Computed properties of NbVAu10 (C2/m)

NbVAu10 was built from NbPd5 (Cmmm; itself a constructed crystal) by replacing Pd by Au, then replacing 50% of the Nb by V in an ordered pattern.

Method
The geometry is from r2SCAN (500 eV cutoff) under symmetry constraints. Values from the hybrid HSE06 and PBEsol follow a separate relaxation.

Computing times, on virtual CPUs of a shared AMD EPYC server
Method | k-points | One run
r2SCAN | 5×5×5 | 2.1 min on 2 CPUs
PBEsol | 5×5×5 | 2 min on 1 CPU
r2SCAN (second run) | 5×5×5 | 92 s on 2 CPUs
HSE06 | 5×5×5 | 2.2 min on 12 CPUs
HISS | 5×5×5 | 2.3 min on 12 CPUs
PBEsol+DMFT (w2dynamics) | 6×6×6 | not given
One run is the wall time to compute the 12-atom cell from scratch, at fixed geometry with those k-points, plus any analysis of its bands, orbitals and charges, which differs between methods. DMFT's k-points and times are for primitive cells, which can have fewer atoms, and one run covers its bands and all the iterations of its loop.

r2SCAN: This metal's shear constants change too much with the k-mesh or smearing to give. r2SCAN tends to overstate a metal's moments. HSE06 tends to make a metal's bands too wide and its moments too large, so a GGA is often nearer to measurement. Bulk NbVAu10 was computed with parallel spins. At its relaxed geometry under PBEsol, the lower of two antiparallel starts ends about 25 meV per magnetic atom lower, so the moment, gap and stability given are not the ground state's.

Properties
Method | Formation energy (eV/atom) | Spin moment per atom (μB) | Volume per atom (Å³) | Bulk modulus (GPa)
r2SCAN | −0.010 | 0.11 | 17.48 | 148
HSE06 | −0.044 | 0.07 | 17.59 | n/a
PBEsol | 0.021 | 0.15 | 16.90 | 172

It has no band gap in r2SCAN, and the states at the Fermi level are mainly Nb d, V d and Au d. It has none in HSE06 or HISS either. Dynamical mean-field theory (PBEsol+DMFT in w2dynamics; U = 3 eV and J = 0.48 eV on Nb d; U = 4.9 eV and J = 0.64 eV on V d) describes the paramagnet at 600 K. Such results depend on U and J. The paramagnet is a bad metal, in which d electrons of V scatter too strongly to form quasiparticles, so it has no mass enhancement. It has unscreened d moments of up to 3.2 μB.

Stability
At 0 K, PBEsol finds no imaginary vibration at the zone centre. Its r2SCAN energy of mixing from NbAu5 and VAu5 in the Cmmm structure is −4 meV/atom.

Structure
The crystal is monoclinic (C2/m). Its primitive cell in extended XYZ format, in Å:
12
Lattice="-1.4209 4.0004 4.0499 1.4209 -4.0004 4.0499 5.0306 4.0579 0" pbc="T T T"
V 0 0 0
Nb 0 0 4.05
Au -0.71 2 2.025
Au 0.71 -2 2.025
Au 2.592 -1.324 4.05
Au 1.161 2.677 4.05
Au 3.869 1.381 4.05
Au 2.438 5.382 4.05
Au 3.157 3.384 2.014
Au 3.157 3.384 6.086
Au 1.873 0.674 6.086
Au 1.873 0.674 2.014